Relaxed structures from a DFT study of the reaction SiH2Cl* → SiH2* + Cl* (decomposition of an adsorbed fragment; the group's Cl moves to a surface Si atom that is three or more bonds from its site, and its Si atom bonds to a surface Si atom that is two bonds from its site) at the two atoms of one dimer (Si-SiH2Cl and Si-Cl) on otherwise clean Si(001)-2×1, with one Ge atom in the nearest like top site that isn't bonded to the site

They can include metastable forms and reference structures, such as a clean host or a free molecule. Learned potentials proposed many of the starting structures, and made any amorphous part.

A slab (Cl2GeH34Si112), relaxed in r2SCAN+rVV10 with the first 64 atoms held:
149
Lattice="15.3748 0 0 0 15.3748 0 0 0 25" pbc="T T F"
H 1.922 0.789 6
H 5.766 0.789 6
H 9.609 0.789 6
H 13.453 0.789 6
H 1.922 3.055 6
H 5.766 3.055 6
H 9.609 3.055 6
H 13.453 3.055 6
H 1.922 4.633 6
H 5.766 4.633 6
H 9.609 4.633 6
H 13.453 4.633 6
H 1.922 6.899 6
H 5.766 6.899 6
H 9.609 6.899 6
H 13.453 6.899 6
H 1.922 8.476 6
H 5.766 8.476 6
H 9.609 8.476 6
H 13.453 8.476 6
H 1.922 10.742 6
H 5.766 10.742 6
H 9.609 10.742 6
H 13.453 10.742 6
H 1.922 12.32 6
H 5.766 12.32 6
H 9.609 12.32 6
H 13.453 12.32 6
H 1.922 14.586 6
H 5.766 14.586 6
H 9.609 14.586 6
H 13.453 14.586 6
Si 1.922 1.922 6.968
Si 5.766 1.922 6.968
Si 9.609 1.922 6.968
Si 13.453 1.922 6.968
Si 1.922 5.766 6.968
Si 5.766 5.766 6.968
Si 9.609 5.766 6.968
Si 13.453 5.766 6.968
Si 1.922 9.609 6.968
Si 5.766 9.609 6.968
Si 9.609 9.609 6.968
Si 13.453 9.609 6.968
Si 1.922 13.453 6.968
Si 5.766 13.453 6.968
Si 9.609 13.453 6.968
Si 13.453 13.453 6.968
Si 0 1.922 8.327
Si 3.844 1.922 8.327
Si 7.687 1.922 8.327
Si 11.531 1.922 8.327
Si 0 5.766 8.327
Si 3.844 5.766 8.327
Si 7.687 5.766 8.327
Si 11.531 5.766 8.327
Si 0 9.609 8.327
Si 3.844 9.609 8.327
Si 7.687 9.609 8.327
Si 11.531 9.609 8.327
Si 0 13.453 8.327
Si 3.844 13.453 8.327
Si 7.687 13.453 8.327
Si 11.531 13.453 8.327
Si 3.86 0 9.687
Si 7.626 0.002 9.686
Si 11.542 0.002 9.691
Si 15.309 0 9.683
Si 3.903 3.841 9.677
Si 7.675 3.841 9.685
Si 11.593 3.842 9.686
Si 15.357 3.843 9.686
Si 3.857 7.689 9.682
Si 7.632 7.687 9.679
Si 11.563 7.69 9.678
Si 15.313 7.688 9.681
Si 3.902 11.532 9.678
Si 7.672 11.531 9.685
Si 11.588 11.529 9.689
Si 15.353 11.532 9.686
Si 1.89 -0.001 10.941
Si 1.953 3.843 10.939
Si 9.639 3.84 10.949
Si 1.891 7.686 10.943
Si 9.596 7.689 10.925
Si 1.949 11.531 10.938
Si 9.574 0.008 10.957
Si 9.632 11.526 10.957
Si 5.738 -0.001 11.144
Si 13.424 0.001 11.145
Si 5.79 3.831 11.128
Si 13.482 3.844 11.145
Si 5.739 7.69 11.126
Si 13.434 7.688 11.144
Si 5.788 11.539 11.13
Si 13.477 11.53 11.147
Si 9.663 5.774 12.24
Si 1.925 1.922 12.267
Si 9.61 1.929 12.3
Si 1.925 5.763 12.27
Si 1.919 9.611 12.266
Si 9.637 9.593 12.266
Si 1.924 13.451 12.267
Si 9.609 13.455 12.278
Si 5.744 5.76 12.514
Si 5.744 9.615 12.528
Si 5.766 1.92 12.557
Si 13.452 1.921 12.556
Si 13.454 5.766 12.551
Si 13.449 9.611 12.557
Si 5.765 13.451 12.552
Si 13.453 13.454 12.554
Si 7.8 5.815 13.685
Si 0.111 1.816 13.803
Si 7.785 1.791 13.825
Si 3.739 2.028 13.804
Si 11.436 2.048 13.832
Si 3.742 5.654 13.803
Si 11.424 5.688 13.794
Si 0.109 5.868 13.803
Si 0.106 9.502 13.804
Si 7.778 9.581 13.756
Si 3.732 9.722 13.801
Si 11.412 9.672 13.801
Si 3.738 13.344 13.804
Si 11.424 13.363 13.811
Si 0.11 13.558 13.804
Si 7.789 13.564 13.812
Si 2.857 -0.001 14.54
Si 1.002 3.843 14.539
Si 2.86 7.686 14.532
Si 0.996 11.529 14.541
Si 8.717 11.563 14.542
Si 10.54 0.019 14.55
Ge 8.698 3.835 14.661
Si 10.863 7.676 14.94
Si 8.453 7.675 14.958
Si 10.926 11.52 15.237
Si 0.633 -0.001 15.257
Si 3.228 3.842 15.268
Si 11.016 3.877 15.306
Si 0.639 7.685 15.256
Si 3.223 11.532 15.269
Si 8.311 15.364 15.27
Cl 11.543 7.67 16.907
H 6.029 7.619 17.015
Si 7.487 7.341 17.058
Cl 7.702 5.324 17.512
H 8.114 8.106 18.159

A slab (Cl2GeH34Si112), relaxed in r2SCAN+rVV10 with the first 64 atoms held:
149
Lattice="15.3748 0 0 0 15.3748 0 0 0 25" pbc="T T F"
H 1.922 0.789 6
H 5.766 0.789 6
H 9.609 0.789 6
H 13.453 0.789 6
H 1.922 3.055 6
H 5.766 3.055 6
H 9.609 3.055 6
H 13.453 3.055 6
H 1.922 4.633 6
H 5.766 4.633 6
H 9.609 4.633 6
H 13.453 4.633 6
H 1.922 6.899 6
H 5.766 6.899 6
H 9.609 6.899 6
H 13.453 6.899 6
H 1.922 8.476 6
H 5.766 8.476 6
H 9.609 8.476 6
H 13.453 8.476 6
H 1.922 10.742 6
H 5.766 10.742 6
H 9.609 10.742 6
H 13.453 10.742 6
H 1.922 12.32 6
H 5.766 12.32 6
H 9.609 12.32 6
H 13.453 12.32 6
H 1.922 14.586 6
H 5.766 14.586 6
H 9.609 14.586 6
H 13.453 14.586 6
Si 1.922 1.922 6.968
Si 5.766 1.922 6.968
Si 9.609 1.922 6.968
Si 13.453 1.922 6.968
Si 1.922 5.766 6.968
Si 5.766 5.766 6.968
Si 9.609 5.766 6.968
Si 13.453 5.766 6.968
Si 1.922 9.609 6.968
Si 5.766 9.609 6.968
Si 9.609 9.609 6.968
Si 13.453 9.609 6.968
Si 1.922 13.453 6.968
Si 5.766 13.453 6.968
Si 9.609 13.453 6.968
Si 13.453 13.453 6.968
Si 0 1.922 8.327
Si 3.844 1.922 8.327
Si 7.687 1.922 8.327
Si 11.531 1.922 8.327
Si 0 5.766 8.327
Si 3.844 5.766 8.327
Si 7.687 5.766 8.327
Si 11.531 5.766 8.327
Si 0 9.609 8.327
Si 3.844 9.609 8.327
Si 7.687 9.609 8.327
Si 11.531 9.609 8.327
Si 0 13.453 8.327
Si 3.844 13.453 8.327
Si 7.687 13.453 8.327
Si 11.531 13.453 8.327
Si 3.907 -0.001 9.68
Si 7.677 0.002 9.691
Si 11.595 0.001 9.685
Si 15.358 -0.001 9.687
Si 3.864 3.844 9.686
Si 7.629 3.845 9.688
Si 11.545 3.844 9.687
Si 15.316 3.842 9.678
Si 3.904 7.687 9.68
Si 7.658 7.686 9.68
Si 11.587 7.685 9.68
Si 15.359 7.688 9.684
Si 3.862 11.532 9.684
Si 7.63 11.531 9.686
Si 11.55 11.533 9.683
Si 15.315 11.533 9.679
Si 1.954 0 10.941
Si 1.892 3.843 10.938
Si 1.952 7.687 10.943
Si 9.626 7.678 10.931
Si 1.893 11.531 10.939
Si 9.589 11.533 10.949
Si 9.647 0.01 10.956
Si 9.583 3.851 10.957
Si 13.48 -0.001 11.146
Si 5.739 3.846 11.146
Si 13.43 3.835 11.13
Si 5.784 7.685 11.141
Si 13.476 7.688 11.132
Si 5.738 11.529 11.141
Si 13.43 11.54 11.133
Si 5.791 15.373 11.137
Si 9.58 9.597 12.244
Si 1.923 1.923 12.267
Si 9.605 1.933 12.292
Si 1.918 5.764 12.268
Si 9.554 5.774 12.277
Si 1.922 9.611 12.269
Si 1.922 13.452 12.266
Si 9.607 13.456 12.281
Si 5.762 1.916 12.544
Si 13.468 5.759 12.527
Si 5.765 9.609 12.547
Si 13.47 9.615 12.53
Si 5.761 13.453 12.547
Si 13.455 1.922 12.552
Si 5.767 5.767 12.557
Si 13.451 13.452 12.558
Si 11.426 5.778 13.745
Si 11.424 9.578 13.742
Si 3.737 1.816 13.803
Si 11.437 1.815 13.823
Si 0.109 2.028 13.802
Si 7.777 2.015 13.811
Si 0.105 5.651 13.804
Si 7.785 5.707 13.822
Si 3.734 5.872 13.8
Si 3.739 9.502 13.804
Si 0.108 9.72 13.804
Si 7.808 9.664 13.769
Si 0.108 13.343 13.804
Si 7.782 13.349 13.809
Si 3.735 13.558 13.803
Si 11.424 13.571 13.821
Si 0.995 -0.002 14.533
Si 8.667 -0.001 14.54
Si 2.851 3.845 14.54
Si 0.983 7.685 14.535
Si 2.852 11.529 14.54
Si 10.49 11.564 14.539
Si 10.493 3.803 14.563
Si 8.328 7.698 14.969
Si 10.729 7.679 14.965
Si 8.276 11.504 15.218
Si 3.216 0 15.259
Si 10.894 0.005 15.273
Si 0.625 3.84 15.267
Si 3.205 7.686 15.257
Si 0.626 11.531 15.268
Ge 8.219 3.846 15.394
Cl 11.516 7.683 16.89
H 6.158 8.523 17.102
Si 7.552 8.014 17.154
H 8.407 8.981 17.88
Cl 7.54 6.249 18.222

A slab (Cl2GeH34Si112), relaxed in r2SCAN+rVV10 with the first 64 atoms held:
149
Lattice="15.3748 0 0 0 15.3748 0 0 0 25" pbc="T T F"
H 1.922 0.789 6
H 5.766 0.789 6
H 9.609 0.789 6
H 13.453 0.789 6
H 1.922 3.055 6
H 5.766 3.055 6
H 9.609 3.055 6
H 13.453 3.055 6
H 1.922 4.633 6
H 5.766 4.633 6
H 9.609 4.633 6
H 13.453 4.633 6
H 1.922 6.899 6
H 5.766 6.899 6
H 9.609 6.899 6
H 13.453 6.899 6
H 1.922 8.476 6
H 5.766 8.476 6
H 9.609 8.476 6
H 13.453 8.476 6
H 1.922 10.742 6
H 5.766 10.742 6
H 9.609 10.742 6
H 13.453 10.742 6
H 1.922 12.32 6
H 5.766 12.32 6
H 9.609 12.32 6
H 13.453 12.32 6
H 1.922 14.586 6
H 5.766 14.586 6
H 9.609 14.586 6
H 13.453 14.586 6
Si 1.922 1.922 6.968
Si 5.766 1.922 6.968
Si 9.609 1.922 6.968
Si 13.453 1.922 6.968
Si 1.922 5.766 6.968
Si 5.766 5.766 6.968
Si 9.609 5.766 6.968
Si 13.453 5.766 6.968
Si 1.922 9.609 6.968
Si 5.766 9.609 6.968
Si 9.609 9.609 6.968
Si 13.453 9.609 6.968
Si 1.922 13.453 6.968
Si 5.766 13.453 6.968
Si 9.609 13.453 6.968
Si 13.453 13.453 6.968
Si 0 1.922 8.327
Si 3.844 1.922 8.327
Si 7.687 1.922 8.327
Si 11.531 1.922 8.327
Si 0 5.766 8.327
Si 3.844 5.766 8.327
Si 7.687 5.766 8.327
Si 11.531 5.766 8.327
Si 0 9.609 8.327
Si 3.844 9.609 8.327
Si 7.687 9.609 8.327
Si 11.531 9.609 8.327
Si 0 13.453 8.327
Si 3.844 13.453 8.327
Si 7.687 13.453 8.327
Si 11.531 13.453 8.327
Si 7.672 -0.001 9.702
Si 15.349 -0.001 9.691
Si 3.868 3.846 9.696
Si 7.634 3.845 9.691
Si 15.32 3.844 9.686
Si 11.531 3.85 9.7
Si 3.885 7.679 9.668
Si 7.661 7.682 9.673
Si 11.599 7.674 9.667
Si 15.351 7.686 9.674
Si 3.859 11.538 9.677
Si 7.643 11.536 9.675
Si 11.578 11.546 9.665
Si 15.334 11.534 9.683
Si 3.907 15.372 9.687
Si 11.561 15.368 9.709
Si 1.95 0 10.941
Si 9.641 7.647 10.904
Si 1.935 7.686 10.934
Si 9.619 11.567 10.906
Si 1.899 3.844 10.958
Si 9.567 3.872 10.992
Si 1.909 11.526 10.962
Si 9.612 15.361 11.017
Si 13.424 3.841 11.134
Si 5.765 7.662 11.104
Si 13.478 7.684 11.126
Si 13.448 11.545 11.127
Si 5.742 11.555 11.107
Si 5.754 3.843 11.156
Si 5.792 15.371 11.157
Si 13.463 15.371 11.151
Si 9.709 9.606 12.11
Si 1.919 1.916 12.279
Si 9.581 1.942 12.314
Si 1.877 5.779 12.266
Si 9.528 5.803 12.336
Si 1.911 9.59 12.275
Si 9.591 13.409 12.349
Si 1.92 13.458 12.276
Si 5.756 9.609 12.439
Si 13.455 5.763 12.533
Si 13.497 9.617 12.507
Si 5.76 1.919 12.568
Si 13.444 1.925 12.551
Si 5.792 5.773 12.563
Si 5.758 13.442 12.572
Si 13.437 13.451 12.564
Si 7.863 9.602 13.464
Si 3.734 5.788 13.741
Si 11.457 9.616 13.683
Si 3.731 1.799 13.823
Si 11.425 1.848 13.826
Si 0.095 2.017 13.806
Si 7.768 2.029 13.849
Si 0.095 5.697 13.8
Si 11.422 5.809 13.772
Si 3.773 9.574 13.759
Si 0.118 9.678 13.791
Si 0.098 13.356 13.803
Si 11.409 13.494 13.835
Si 3.729 13.574 13.818
Si 7.765 5.782 13.928
Si 7.75 13.326 13.901
Si 0.987 -0.001 14.549
Si 2.799 3.805 14.534
Si 2.818 11.56 14.529
Si 8.667 0 14.574
Si 10.491 3.839 14.591
Si 0.661 7.689 14.899
Si 10.755 7.754 14.933
Si 10.811 11.491 14.908
Si 3.043 7.677 14.967
Si 8.355 7.875 14.972
Si 8.434 11.296 14.993
Si 0.588 3.852 15.23
Si 0.608 11.52 15.223
Si 10.888 15.369 15.202
Si 3.211 15.373 15.29
Ge 8.219 3.87 15.431
H 6.166 9.641 16.418
Si 7.654 9.597 16.504
Cl 3.805 7.636 16.901
Cl 11.541 7.796 16.861
H 8.049 9.588 17.94

A slab (Cl2GeH34Si112), relaxed in r2SCAN+rVV10 with the first 64 atoms held:
149
Lattice="15.3748 0 0 0 15.3748 0 0 0 25" pbc="T T F"
H 1.922 0.789 6
H 5.766 0.789 6
H 9.609 0.789 6
H 13.453 0.789 6
H 1.922 3.055 6
H 5.766 3.055 6
H 9.609 3.055 6
H 13.453 3.055 6
H 1.922 4.633 6
H 5.766 4.633 6
H 9.609 4.633 6
H 13.453 4.633 6
H 1.922 6.899 6
H 5.766 6.899 6
H 9.609 6.899 6
H 13.453 6.899 6
H 1.922 8.476 6
H 5.766 8.476 6
H 9.609 8.476 6
H 13.453 8.476 6
H 1.922 10.742 6
H 5.766 10.742 6
H 9.609 10.742 6
H 13.453 10.742 6
H 1.922 12.32 6
H 5.766 12.32 6
H 9.609 12.32 6
H 13.453 12.32 6
H 1.922 14.586 6
H 5.766 14.586 6
H 9.609 14.586 6
H 13.453 14.586 6
Si 1.922 1.922 6.968
Si 5.766 1.922 6.968
Si 9.609 1.922 6.968
Si 13.453 1.922 6.968
Si 1.922 5.766 6.968
Si 5.766 5.766 6.968
Si 9.609 5.766 6.968
Si 13.453 5.766 6.968
Si 1.922 9.609 6.968
Si 5.766 9.609 6.968
Si 9.609 9.609 6.968
Si 13.453 9.609 6.968
Si 1.922 13.453 6.968
Si 5.766 13.453 6.968
Si 9.609 13.453 6.968
Si 13.453 13.453 6.968
Si 0 1.922 8.327
Si 3.844 1.922 8.327
Si 7.687 1.922 8.327
Si 11.531 1.922 8.327
Si 0 5.766 8.327
Si 3.844 5.766 8.327
Si 7.687 5.766 8.327
Si 11.531 5.766 8.327
Si 0 9.609 8.327
Si 3.844 9.609 8.327
Si 7.687 9.609 8.327
Si 11.531 9.609 8.327
Si 0 13.453 8.327
Si 3.844 13.453 8.327
Si 7.687 13.453 8.327
Si 11.531 13.453 8.327
Si 3.908 -0.001 9.679
Si 7.678 0.002 9.691
Si 11.594 0.001 9.686
Si 15.358 0 9.688
Si 3.862 3.844 9.685
Si 7.629 3.845 9.687
Si 11.546 3.843 9.688
Si 15.315 3.842 9.679
Si 3.903 7.687 9.68
Si 7.658 7.686 9.678
Si 11.588 7.685 9.68
Si 15.359 7.688 9.684
Si 3.862 11.532 9.683
Si 7.63 11.53 9.686
Si 11.551 11.534 9.683
Si 15.315 11.533 9.68
Si 1.955 0.001 10.94
Si 1.893 3.844 10.94
Si 1.952 7.687 10.943
Si 9.626 7.677 10.927
Si 1.893 11.53 10.94
Si 9.59 11.535 10.947
Si 9.647 0.009 10.96
Si 9.583 3.851 10.956
Si 5.738 3.846 11.144
Si 13.429 3.836 11.134
Si 5.782 7.685 11.139
Si 13.477 7.688 11.133
Si 5.737 11.529 11.138
Si 13.429 11.539 11.136
Si 5.792 15.373 11.138
Si 13.48 15.373 11.146
Si 9.582 9.597 12.238
Si 1.925 1.923 12.267
Si 9.605 1.935 12.294
Si 1.919 5.765 12.27
Si 9.555 5.774 12.273
Si 1.922 9.611 12.27
Si 1.922 13.452 12.265
Si 9.607 13.454 12.284
Si 5.762 1.918 12.543
Si 13.466 5.762 12.532
Si 5.763 9.609 12.542
Si 13.468 9.613 12.533
Si 5.761 13.451 12.546
Si 13.457 1.921 12.554
Si 5.764 5.766 12.553
Si 13.452 13.453 12.561
Si 11.421 5.783 13.749
Si 11.419 9.574 13.744
Si 3.74 1.817 13.802
Si 11.438 1.815 13.825
Si 0.112 2.027 13.804
Si 7.775 2.017 13.811
Si 0.105 5.653 13.807
Si 7.782 5.705 13.813
Si 3.736 5.873 13.804
Si 3.74 9.501 13.803
Si 0.108 9.719 13.806
Si 7.808 9.663 13.756
Si 0.111 13.345 13.805
Si 7.78 13.344 13.811
Si 3.737 13.559 13.801
Si 11.424 13.569 13.825
Si 1.003 -0.001 14.535
Si 2.855 3.846 14.541
Si 0.987 7.685 14.538
Si 2.855 11.529 14.538
Si 10.488 11.563 14.537
Si 8.658 15.372 14.538
Si 10.493 3.803 14.559
Si 8.309 7.698 14.961
Si 10.714 7.68 14.975
Si 8.275 11.494 15.218
Si 3.225 0 15.261
Si 10.883 0.005 15.269
Si 0.628 3.84 15.267
Si 3.21 7.687 15.261
Si 0.63 11.532 15.267
Ge 8.219 3.852 15.39
Cl 11.506 7.686 16.897
H 6.193 8.94 16.911
Si 7.324 7.991 17.07
Cl 6.526 6.217 17.764
H 8.268 8.504 18.089

A slab (Cl2GeH34Si112), relaxed in r2SCAN+rVV10 with the first 64 atoms held:
149
Lattice="15.3748 0 0 0 15.3748 0 0 0 25" pbc="T T F"
H 1.922 0.789 6
H 5.766 0.789 6
H 9.609 0.789 6
H 13.453 0.789 6
H 1.922 3.055 6
H 5.766 3.055 6
H 9.609 3.055 6
H 13.453 3.055 6
H 1.922 4.633 6
H 5.766 4.633 6
H 9.609 4.633 6
H 13.453 4.633 6
H 1.922 6.899 6
H 5.766 6.899 6
H 9.609 6.899 6
H 13.453 6.899 6
H 1.922 8.476 6
H 5.766 8.476 6
H 9.609 8.476 6
H 13.453 8.476 6
H 1.922 10.742 6
H 5.766 10.742 6
H 9.609 10.742 6
H 13.453 10.742 6
H 1.922 12.32 6
H 5.766 12.32 6
H 9.609 12.32 6
H 13.453 12.32 6
H 1.922 14.586 6
H 5.766 14.586 6
H 9.609 14.586 6
H 13.453 14.586 6
Si 1.922 1.922 6.968
Si 5.766 1.922 6.968
Si 9.609 1.922 6.968
Si 13.453 1.922 6.968
Si 1.922 5.766 6.968
Si 5.766 5.766 6.968
Si 9.609 5.766 6.968
Si 13.453 5.766 6.968
Si 1.922 9.609 6.968
Si 5.766 9.609 6.968
Si 9.609 9.609 6.968
Si 13.453 9.609 6.968
Si 1.922 13.453 6.968
Si 5.766 13.453 6.968
Si 9.609 13.453 6.968
Si 13.453 13.453 6.968
Si 0 1.922 8.327
Si 3.844 1.922 8.327
Si 7.687 1.922 8.327
Si 11.531 1.922 8.327
Si 0 5.766 8.327
Si 3.844 5.766 8.327
Si 7.687 5.766 8.327
Si 11.531 5.766 8.327
Si 0 9.609 8.327
Si 3.844 9.609 8.327
Si 7.687 9.609 8.327
Si 11.531 9.609 8.327
Si 0 13.453 8.327
Si 3.844 13.453 8.327
Si 7.687 13.453 8.327
Si 11.531 13.453 8.327
Si 3.895 0.003 9.684
Si 7.651 0.004 9.688
Si 11.549 0.006 9.71
Si 3.871 3.835 9.682
Si 7.646 3.841 9.683
Si 11.585 3.833 9.661
Si 15.336 3.842 9.671
Si 3.886 7.694 9.664
Si 7.657 7.688 9.669
Si 11.595 7.701 9.673
Si 15.351 7.691 9.687
Si 3.875 11.529 9.699
Si 7.649 11.529 9.703
Si 11.547 11.523 9.697
Si 15.316 11.53 9.68
Si 15.339 15.373 9.692
Si 1.938 0 10.941
Si 1.907 3.843 10.941
Si 9.632 3.818 10.906
Si 1.946 7.689 10.94
Si 9.629 7.716 10.904
Si 1.895 11.532 10.942
Si 9.581 0.025 10.995
Si 9.596 11.508 10.996
Si 5.776 0.007 11.149
Si 5.749 3.82 11.134
Si 13.458 3.841 11.115
Si 5.764 7.701 11.101
Si 13.473 7.702 11.144
Si 13.435 11.526 11.14
Si 5.763 11.528 11.168
Si 13.45 15.369 11.154
Si 9.712 5.767 12.131
Si 1.915 1.922 12.269
Si 9.541 1.968 12.327
Si 1.945 5.767 12.266
Si 1.911 9.609 12.268
Si 9.586 9.567 12.33
Si 1.914 13.453 12.27
Si 9.592 13.454 12.299
Si 13.462 1.933 12.537
Si 5.744 5.774 12.466
Si 13.501 5.76 12.515
Si 5.771 1.918 12.587
Si 5.753 9.585 12.563
Si 13.431 9.617 12.57
Si 13.44 13.44 12.561
Si 5.759 13.464 12.564
Si 7.86 5.771 13.479
Si 11.463 5.769 13.709
Si 3.728 1.808 13.803
Si 0.104 2.039 13.808
Si 11.424 1.972 13.771
Si 0.131 5.657 13.792
Si 3.763 5.875 13.8
Si 3.723 9.495 13.803
Si 0.097 9.72 13.806
Si 11.389 9.654 13.826
Si 0.098 13.342 13.806
Si 11.414 13.34 13.829
Si 3.726 13.565 13.807
Si 7.779 13.552 13.832
Si 7.774 1.908 13.912
Si 7.746 9.488 13.887
Si 0.973 0.001 14.539
Si 2.864 3.847 14.529
Si 0.988 7.692 14.539
Si 2.853 11.53 14.538
Si 8.674 11.524 14.584
Si 10.503 15.357 14.563
Si 10.791 3.901 14.963
Ge 8.352 4.019 15.041
Si 8.422 7.47 14.993
Si 10.82 7.659 14.951
Si 10.892 11.504 15.241
Si 3.195 0.002 15.267
Si 8.298 0.012 15.255
Si 0.642 3.853 15.264
Si 3.217 7.682 15.264
Si 0.631 11.53 15.264
H 6.173 5.836 16.524
Si 7.664 5.82 16.562
Cl 11.611 3.872 16.87
Cl 11.558 7.63 16.895
H 8.11 5.832 17.982

A slab (Cl2GeH34Si112), relaxed in r2SCAN+rVV10 with the first 64 atoms held:
149
Lattice="15.3748 0 0 0 15.3748 0 0 0 25" pbc="T T F"
H 1.922 0.789 6
H 5.766 0.789 6
H 9.609 0.789 6
H 13.453 0.789 6
H 1.922 3.055 6
H 5.766 3.055 6
H 9.609 3.055 6
H 13.453 3.055 6
H 1.922 4.633 6
H 5.766 4.633 6
H 9.609 4.633 6
H 13.453 4.633 6
H 1.922 6.899 6
H 5.766 6.899 6
H 9.609 6.899 6
H 13.453 6.899 6
H 1.922 8.476 6
H 5.766 8.476 6
H 9.609 8.476 6
H 13.453 8.476 6
H 1.922 10.742 6
H 5.766 10.742 6
H 9.609 10.742 6
H 13.453 10.742 6
H 1.922 12.32 6
H 5.766 12.32 6
H 9.609 12.32 6
H 13.453 12.32 6
H 1.922 14.586 6
H 5.766 14.586 6
H 9.609 14.586 6
H 13.453 14.586 6
Si 1.922 1.922 6.968
Si 5.766 1.922 6.968
Si 9.609 1.922 6.968
Si 13.453 1.922 6.968
Si 1.922 5.766 6.968
Si 5.766 5.766 6.968
Si 9.609 5.766 6.968
Si 13.453 5.766 6.968
Si 1.922 9.609 6.968
Si 5.766 9.609 6.968
Si 9.609 9.609 6.968
Si 13.453 9.609 6.968
Si 1.922 13.453 6.968
Si 5.766 13.453 6.968
Si 9.609 13.453 6.968
Si 13.453 13.453 6.968
Si 0 1.922 8.327
Si 3.844 1.922 8.327
Si 7.687 1.922 8.327
Si 11.531 1.922 8.327
Si 0 5.766 8.327
Si 3.844 5.766 8.327
Si 7.687 5.766 8.327
Si 11.531 5.766 8.327
Si 0 9.609 8.327
Si 3.844 9.609 8.327
Si 7.687 9.609 8.327
Si 11.531 9.609 8.327
Si 0 13.453 8.327
Si 3.844 13.453 8.327
Si 7.687 13.453 8.327
Si 11.531 13.453 8.327
Si 3.904 0.003 9.687
Si 7.657 0.005 9.69
Si 11.541 0.007 9.712
Si 15.333 0 9.699
Si 3.877 3.841 9.692
Si 7.666 3.835 9.684
Si 11.578 3.829 9.658
Si 15.334 3.845 9.68
Si 3.891 7.694 9.662
Si 7.665 7.689 9.663
Si 11.587 7.702 9.667
Si 15.331 7.69 9.682
Si 3.878 11.525 9.704
Si 7.656 11.531 9.691
Si 11.538 11.525 9.689
Si 15.316 11.527 9.683
Si 1.944 0.002 10.939
Si 9.642 3.797 10.926
Si 1.935 7.686 10.915
Si 9.628 7.706 10.905
Si 9.579 0.036 11.007
Si 1.907 3.849 10.962
Si 1.895 11.533 10.956
Si 9.592 11.506 10.994
Si 5.769 3.807 11.125
Si 13.449 3.829 11.112
Si 5.773 7.697 11.09
Si 13.456 7.691 11.144
Si 13.424 11.537 11.127
Si 5.785 0.016 11.154
Si 13.441 0.005 11.161
Si 5.778 11.543 11.154
Si 9.738 5.759 12.121
Si 1.926 1.921 12.283
Si 1.938 5.803 12.284
Si 1.901 9.579 12.267
Si 9.586 9.563 12.319
Si 1.919 13.457 12.284
Si 9.594 13.452 12.284
Si 9.57 1.954 12.375
Si 5.816 5.763 12.44
Si 13.419 5.745 12.506
Si 5.814 9.596 12.528
Si 13.384 9.625 12.54
Si 5.814 1.924 12.603
Si 13.415 1.936 12.559
Si 13.42 13.445 12.554
Si 5.784 13.469 12.564
Si 7.908 5.756 13.486
Si 3.831 5.783 13.749
Si 3.779 9.595 13.735
Si 3.758 1.8 13.804
Si 0.085 2.019 13.788
Si 0.052 5.623 13.766
Si 11.417 5.664 13.75
Si 0.04 9.733 13.773
Si 11.372 9.651 13.831
Si 0.081 13.354 13.797
Si 11.397 13.37 13.813
Si 3.752 13.587 13.814
Si 7.798 13.572 13.834
Si 7.803 1.946 13.948
Si 11.423 2.092 13.866
Si 7.771 9.485 13.894
Si 0.974 0 14.541
Si 2.86 3.811 14.535
Si 0.753 7.675 14.537
Si 2.839 11.577 14.534
Si 10.558 0.053 14.555
Si 8.678 11.537 14.579
Si 10.84 7.623 14.922
Si 3.105 7.687 14.926
Si 8.433 7.465 15.002
Ge 8.498 4.036 15.059
Si 8.343 0.026 15.249
Si 0.632 3.838 15.23
Si 0.617 11.529 15.234
Si 10.893 11.523 15.227
Si 3.199 0.009 15.274
Si 10.976 3.93 15.31
H 6.128 5.819 16.369
Si 7.614 5.798 16.526
Cl 11.623 7.596 16.855
Cl 3.568 7.726 16.942
H 7.927 5.865 17.981
